Relaxed structures: P-3m1 Sb2Te(0001) on I4/mcm CuAl2(101)

7 cells of Sb2Te(0001) on 5 of CuAl2(101), with [1-100] along [10-1]; the film is strained by +2.6% and −0.9% in the plane and −1.1% along its normal. The learned potential PET-MAD placed the film on the substrate, for up to three pairs of terminations. DFT then relaxed up to 6 Å on each side of the interface, with the rest of the substrate held and the rest of the film rigid, and the same atoms of each slab alone.

The interface (70 Al, 35 Cu, 42 Sb and 21 Te atoms), relaxed in r2SCAN+rVV10:
168
Lattice="6.0455 4.721 0 -12.2395 9.442 0 0 0 43.2" pbc="T T F"
Al -2.728 3.752 7.29
Al 2.138 3.752 7.29
Al -6.415 8.473 7.29
Al -1.549 8.473 7.29
Al -5.235 13.194 7.29
Cu -6.78 6.087 7.485
Cu -1.914 6.087 7.485
Cu 2.953 6.087 7.485
Cu -10.466 10.808 7.485
Cu -5.6 10.808 7.485
Al -0.638 1.976 7.862
Al -4.325 6.697 7.862
Al 0.541 6.697 7.862
Al -8.011 11.418 7.862
Al -3.145 11.418 7.862
Al -5.58 4.458 9.05
Al -0.714 4.458 9.05
Al 4.152 4.458 9.05
Al -9.266 9.18 9.05
Al -4.4 9.18 9.05
Cu -3.172 5.085 9.406
Cu 1.694 5.085 9.406
Cu -11.725 9.806 9.406
Cu -6.858 9.806 9.406
Cu -1.992 9.806 9.406
Al -3.165 2.562 9.765
Al 1.701 2.562 9.765
Al -6.852 7.283 9.765
Al -1.986 7.283 9.765
Al -5.672 12.004 9.765
Al -0.789 1.953 10.917
Al -4.475 6.674 10.917
Al 0.391 6.674 10.917
Al -8.162 11.395 10.917
Al -3.296 11.395 10.917
Cu -4.398 4.157 11.28
Cu 0.468 4.157 11.28
Cu -8.085 8.878 11.28
Cu -3.219 8.878 11.28
Cu -6.905 13.599 11.28
Al -1.961 4.833 11.604
Al 2.905 4.833 11.604
Al -10.514 9.554 11.604
Al -5.648 9.554 11.604
Al -0.782 9.554 11.604
Al -3.171 2.533 12.79
Al 1.695 2.533 12.79
Al -6.858 7.254 12.79
Al -1.992 7.254 12.79
Al -5.679 11.975 12.79
Cu -0.738 3.224 13.13
Cu 4.128 3.224 13.13
Cu -9.291 7.944 13.13
Cu -4.425 7.944 13.13
Cu 0.441 7.944 13.13
Al -0.658 0.696 13.47
Al -4.345 5.417 13.47
Al 0.521 5.417 13.47
Al -8.031 10.138 13.47
Al -3.165 10.138 13.47
Al -2.004 4.823 14.645
Al -0.824 9.539 14.62
Al -10.554 9.562 14.645
Al -5.691 9.568 14.61
Al 2.87 4.823 14.658
Cu -1.915 2.286 14.985
Cu -5.612 7.018 14.956
Cu -0.753 7.009 14.983
Cu -9.278 11.731 14.986
Cu -4.409 11.744 14.975
Al 0.527 2.957 15.319
Al -8.026 7.745 15.339
Al -3.173 7.693 15.331
Al 1.694 7.675 15.32
Al -6.836 12.433 15.327
Al -0.657 0.699 16.524
Al -4.367 5.38 16.48
Al 0.522 5.42 16.476
Al -3.134 10.132 16.497
Al -8 10.173 16.559
Cu -6.785 6.08 16.816
Cu -1.941 6.078 16.875
Cu 2.954 6.062 16.887
Cu -10.445 10.793 16.894
Cu -5.576 10.806 16.857
Al -5.539 8.335 17.083
Al -1.914 3.532 17.169
Al 2.995 3.524 17.175
Al -10.394 8.275 17.153
Al -0.687 8.295 17.162
Al 0.481 2.949 18.236
Al 1.633 7.721 18.222
Al -8.004 7.666 18.313
Al -3.201 7.76 18.263
Al -6.836 12.361 18.283
Cu -3.269 5.18 18.744
Cu 1.653 5.159 18.753
Cu -11.717 9.844 18.756
Cu -6.759 9.836 18.811
Cu -1.904 9.862 18.771
Al -0.766 5.24 18.911
Al -5.518 6.219 18.948
Al 4.103 5.146 19.007
Al -9.271 9.995 19.048
Al -4.303 10.542 19.003
Sb -5.401 8.447 20.814
Sb -0.089 1.591 21.045
Sb -8.031 11.709 20.984
Sb -9.753 7.732 21.052
Sb -1.033 9.15 21.135
Sb -2.773 5.04 21.223
Sb 1.635 5.674 21.222
Sb -2.389 2.537 22.641
Sb -7.58 9.298 22.596
Sb 1.941 3.188 22.666
Sb -5.142 5.951 22.747
Sb -0.753 6.611 22.651
Sb -3.339 9.996 22.666
Sb -5.958 13.333 22.654
Sb -0.413 4.09 24.826
Sb 3.876 4.726 24.84
Sb -7.453 6.75 24.813
Sb 1.278 8.178 24.779
Sb -10.073 10.105 24.815
Sb -5.73 10.8 24.832
Sb -3.085 7.454 24.852
Sb -0.144 1.589 26.355
Sb -2.777 4.961 26.355
Sb 1.562 5.636 26.355
Sb -9.75 7.659 26.355
Sb -5.41 8.333 26.355
Sb -1.071 9.008 26.355
Sb -8.044 11.705 26.355
Te -2.445 2.51 28.871
Te 1.894 3.185 28.871
Te -5.078 5.882 28.871
Te -0.739 6.557 28.871
Te -7.712 9.254 28.871
Te -3.372 9.929 28.871
Te -6.006 13.301 28.871
Sb -0.435 4.078 30.545
Sb 3.904 4.753 30.545
Sb -7.408 6.776 30.545
Sb -3.069 7.45 30.545
Sb 1.271 8.125 30.545
Sb -10.041 10.148 30.545
Sb -5.702 10.822 30.545
Te -0.169 1.574 32.446
Te -2.802 4.947 32.446
Te 1.537 5.621 32.446
Te -9.775 7.644 32.446
Te -5.436 8.319 32.446
Te -1.096 8.993 32.446
Te -8.069 11.691 32.446
Sb -2.528 2.445 34.391
Sb 1.811 3.119 34.391
Sb -5.162 5.817 34.391
Sb -0.822 6.491 34.391
Sb -7.795 9.189 34.391
Sb -3.456 9.864 34.391
Sb -6.089 13.236 34.391
Te -0.528 4.004 36.048
Te 3.812 4.678 36.048
Te -7.5 6.702 36.048
Te -3.161 7.376 36.048
Te 1.178 8.051 36.048
Te -10.134 10.074 36.048
Te -5.794 10.748 36.048

The strained slab of P-3m1 Sb2Te(0001) alone (42 Sb and 21 Te atoms), relaxed in r2SCAN+rVV10:
63
Lattice="6.0455 4.721 0 -12.2395 9.442 0 0 0 28" pbc="T T F"
Sb -0.098 1.64 6.485
Sb -2.729 5.009 6.49
Sb 1.608 5.683 6.488
Sb -9.704 7.708 6.49
Sb -5.367 8.383 6.488
Sb -1.023 9.059 6.49
Sb -7.996 11.756 6.486
Sb -2.428 2.53 7.995
Sb 1.913 3.205 7.995
Sb -5.059 5.906 7.996
Sb -0.721 6.58 7.995
Sb -7.696 9.28 7.995
Sb -3.356 9.95 7.995
Sb -5.989 13.326 7.995
Sb -0.447 4.077 10.29
Sb 3.892 4.752 10.292
Sb -7.42 6.775 10.29
Sb -3.08 7.449 10.291
Sb 1.259 8.124 10.291
Sb -10.053 10.147 10.291
Sb -5.714 10.822 10.291
Sb -0.148 1.596 11.794
Sb -2.781 4.968 11.794
Sb 1.558 5.643 11.794
Sb -9.754 7.666 11.794
Sb -5.414 8.34 11.794
Sb -1.075 9.015 11.794
Sb -8.048 11.713 11.794
Te -2.449 2.517 14.311
Te 1.89 3.192 14.311
Te -5.082 5.889 14.311
Te -0.743 6.564 14.311
Te -7.716 9.261 14.311
Te -3.376 9.936 14.311
Te -6.01 13.308 14.311
Sb -0.439 4.085 15.984
Sb 3.9 4.76 15.984
Sb -7.412 6.783 15.984
Sb -3.073 7.457 15.984
Sb 1.267 8.132 15.984
Sb -10.046 10.155 15.984
Sb -5.706 10.829 15.984
Te -0.173 1.581 17.886
Te -2.807 4.954 17.886
Te 1.533 5.628 17.886
Te -9.779 7.651 17.886
Te -5.44 8.326 17.886
Te -1.1 9 17.886
Te -8.073 11.698 17.886
Sb -2.533 2.452 19.83
Sb 1.807 3.126 19.83
Sb -5.166 5.824 19.83
Sb -0.827 6.498 19.83
Sb -7.799 9.196 19.83
Sb -3.46 9.871 19.83
Sb -6.093 13.243 19.83
Te -0.532 4.011 21.488
Te 3.808 4.686 21.488
Te -7.504 6.709 21.488
Te -3.165 7.383 21.488
Te 1.174 8.058 21.488
Te -10.138 10.081 21.488
Te -5.798 10.755 21.488

The interface (70 Al, 35 Cu, 42 Sb and 21 Te atoms), relaxed in r2SCAN+rVV10:
168
Lattice="6.0455 4.721 0 -12.2395 9.442 0 0 0 43.2" pbc="T T F"
Al -2.728 3.752 7.191
Al 2.138 3.752 7.191
Al -6.415 8.473 7.191
Al -1.549 8.473 7.191
Al -5.235 13.194 7.191
Cu -6.78 6.087 7.386
Cu -1.914 6.087 7.386
Cu 2.953 6.087 7.386
Cu -10.466 10.808 7.386
Cu -5.6 10.808 7.386
Al -0.638 1.976 7.763
Al -4.325 6.697 7.763
Al 0.541 6.697 7.763
Al -8.011 11.418 7.763
Al -3.145 11.418 7.763
Al -5.58 4.458 8.952
Al -0.714 4.458 8.952
Al 4.152 4.458 8.952
Al -9.266 9.18 8.952
Al -4.4 9.18 8.952
Cu -3.172 5.085 9.308
Cu 1.694 5.085 9.308
Cu -11.725 9.806 9.308
Cu -6.858 9.806 9.308
Cu -1.992 9.806 9.308
Al -3.165 2.562 9.666
Al 1.701 2.562 9.666
Al -6.852 7.283 9.666
Al -1.986 7.283 9.666
Al -5.672 12.004 9.666
Al -0.789 1.953 10.818
Al -4.475 6.674 10.818
Al 0.391 6.674 10.818
Al -8.162 11.395 10.818
Al -3.296 11.395 10.818
Cu -4.398 4.157 11.181
Cu 0.468 4.157 11.181
Cu -8.085 8.878 11.181
Cu -3.219 8.878 11.181
Cu -6.905 13.599 11.181
Al -1.961 4.833 11.505
Al 2.905 4.833 11.505
Al -10.514 9.554 11.505
Al -5.648 9.554 11.505
Al -0.782 9.554 11.505
Al -3.171 2.533 12.691
Al 1.695 2.533 12.691
Al -6.858 7.254 12.691
Al -1.992 7.254 12.691
Al -5.679 11.975 12.691
Cu -0.738 3.224 13.031
Cu 4.128 3.224 13.031
Cu -9.291 7.944 13.031
Cu -4.425 7.944 13.031
Cu 0.441 7.944 13.031
Al -0.658 0.696 13.371
Al -4.345 5.417 13.371
Al 0.521 5.417 13.371
Al -8.031 10.138 13.371
Al -3.165 10.138 13.371
Al -1.992 4.818 14.546
Al -5.691 9.546 14.512
Al -0.827 9.54 14.535
Al -10.559 9.57 14.527
Al 2.871 4.833 14.563
Cu -1.907 2.286 14.892
Cu -5.62 7.011 14.872
Cu -0.734 7.009 14.886
Cu -9.277 11.737 14.883
Cu -4.425 11.741 14.861
Al 0.535 2.967 15.227
Al -8.034 7.698 15.232
Al -3.17 7.686 15.218
Al 1.713 7.674 15.219
Al -6.84 12.459 15.24
Al -4.327 5.416 16.329
Al 0.548 5.417 16.387
Al -7.989 10.139 16.396
Al -3.172 10.106 16.372
Al -0.626 0.725 16.467
Cu -5.585 10.788 16.723
Cu -6.797 6.066 16.753
Cu -1.91 6.063 16.77
Cu 2.983 6.064 16.816
Cu -10.434 10.803 16.793
Al -10.392 8.322 17
Al -5.55 8.282 17.039
Al -1.868 3.523 17.079
Al 3.019 3.537 17.074
Al -0.744 8.26 17.075
Al -8.048 7.728 18.144
Al -3.243 7.713 18.117
Al 1.649 7.681 18.112
Al 0.531 2.942 18.17
Al -6.823 12.355 18.172
Cu -3.215 5.14 18.612
Cu -2.089 9.888 18.628
Cu 1.697 5.125 18.672
Cu -11.63 9.808 18.709
Cu -6.752 9.828 18.663
Al -0.731 5.237 18.84
Al -5.597 5.321 18.781
Al -9.155 10.355 18.922
Al -4.328 10.882 18.878
Al 4.155 5.179 18.956
Te -0.426 1.995 20.848
Te -10.063 8.237 20.889
Te -5.58 9.034 20.958
Te -8.379 12.226 20.998
Te -2.766 5.541 21.108
Te 1.45 6.233 21.064
Te -1.131 9.669 21.061
Sb -2.603 3.054 22.808
Sb 1.669 3.732 22.794
Sb -5.238 6.491 22.836
Sb -0.855 7.123 22.849
Sb -7.901 9.832 22.767
Sb -3.648 10.573 22.819
Sb -6.21 13.889 22.793
Te -4.98 4.004 24.708
Te -0.658 4.654 24.733
Te 3.692 5.286 24.7
Te -7.647 7.319 24.681
Te -3.263 7.979 24.725
Te -10.23 10.715 24.701
Te -5.93 11.377 24.669
Sb -0.381 2.13 26.661
Sb -3.014 5.502 26.661
Sb 1.325 6.176 26.661
Sb -9.987 8.2 26.661
Sb -5.647 8.874 26.661
Sb -1.308 9.549 26.661
Sb -8.281 12.246 26.661
Te -2.714 3.023 28.333
Te 1.626 3.697 28.333
Te -5.347 6.395 28.333
Te -1.008 7.069 28.333
Te -7.981 9.767 28.333
Te -3.641 10.441 28.333
Te -6.274 13.813 28.333
Sb -5.012 3.944 30.851
Sb -0.673 4.618 30.851
Sb 3.667 5.293 30.851
Sb -7.645 7.316 30.851
Sb -3.306 7.99 30.851
Sb -10.279 10.688 30.851
Sb -5.939 11.362 30.851
Sb -0.384 2.131 32.341
Sb -3.017 5.503 32.341
Sb 1.322 6.177 32.341
Sb -9.99 8.201 32.341
Sb -5.651 8.875 32.341
Sb -1.311 9.55 32.341
Sb -8.284 12.247 32.341
Sb -2.741 3.003 34.632
Sb 1.598 3.677 34.632
Sb -5.375 6.375 34.632
Sb -1.035 7.049 34.632
Sb -8.008 9.747 34.632
Sb -3.669 10.421 34.632
Sb -6.302 13.794 34.632
Sb -0.744 4.563 36.13
Sb 3.595 5.238 36.13
Sb -7.717 7.261 36.13
Sb -3.377 7.936 36.13
Sb 0.962 8.61 36.13
Sb -10.35 10.633 36.13
Sb -6.011 11.308 36.13

The strained slab of P-3m1 Sb2Te(0001) alone (42 Sb and 21 Te atoms), relaxed in r2SCAN+rVV10:
63
Lattice="6.0455 4.721 0 -12.2395 9.442 0 0 0 28" pbc="T T F"
Te -0.283 2.196 6.478
Te -2.916 5.567 6.475
Te 1.423 6.243 6.476
Te -9.888 8.264 6.479
Te -5.548 8.938 6.477
Te -1.209 9.613 6.475
Te -8.183 12.311 6.48
Sb -2.619 3.089 8.132
Sb 1.72 3.764 8.132
Sb -5.251 6.459 8.132
Sb -0.912 7.135 8.132
Sb -7.884 9.831 8.132
Sb -3.544 10.505 8.131
Sb -6.179 13.879 8.132
Te -4.975 3.957 10.082
Te -0.636 4.632 10.082
Te 3.704 5.307 10.082
Te -7.608 7.329 10.082
Te -3.269 8.004 10.082
Te -10.241 10.702 10.082
Te -5.902 11.376 10.082
Sb -0.366 2.129 12.021
Sb -2.999 5.501 12.021
Sb 1.34 6.175 12.021
Sb -9.972 8.198 12.021
Sb -5.633 8.873 12.021
Sb -1.293 9.547 12.021
Sb -8.266 12.245 12.021
Te -2.699 3.021 13.693
Te 1.64 3.696 13.693
Te -5.332 6.394 13.693
Te -0.993 7.068 13.693
Te -7.966 9.766 13.693
Te -3.626 10.44 13.693
Te -6.26 13.812 13.693
Sb -4.997 3.942 16.211
Sb -0.658 4.617 16.211
Sb 3.682 5.291 16.211
Sb -7.631 7.314 16.211
Sb -3.291 7.989 16.211
Sb -10.264 10.687 16.211
Sb -5.924 11.361 16.211
Sb -0.369 2.13 17.701
Sb -3.002 5.502 17.701
Sb 1.337 6.176 17.701
Sb -9.975 8.199 17.701
Sb -5.636 8.874 17.701
Sb -1.296 9.548 17.701
Sb -8.269 12.246 17.701
Sb -2.727 3.002 19.992
Sb 1.613 3.676 19.992
Sb -5.36 6.374 19.992
Sb -1.02 7.048 19.992
Sb -7.993 9.746 19.992
Sb -3.654 10.42 19.992
Sb -6.287 13.792 19.992
Sb -0.729 4.562 21.49
Sb 3.61 5.237 21.49
Sb -7.702 7.26 21.49
Sb -3.363 7.934 21.49
Sb 0.977 8.609 21.49
Sb -10.335 10.632 21.49
Sb -5.996 11.306 21.49
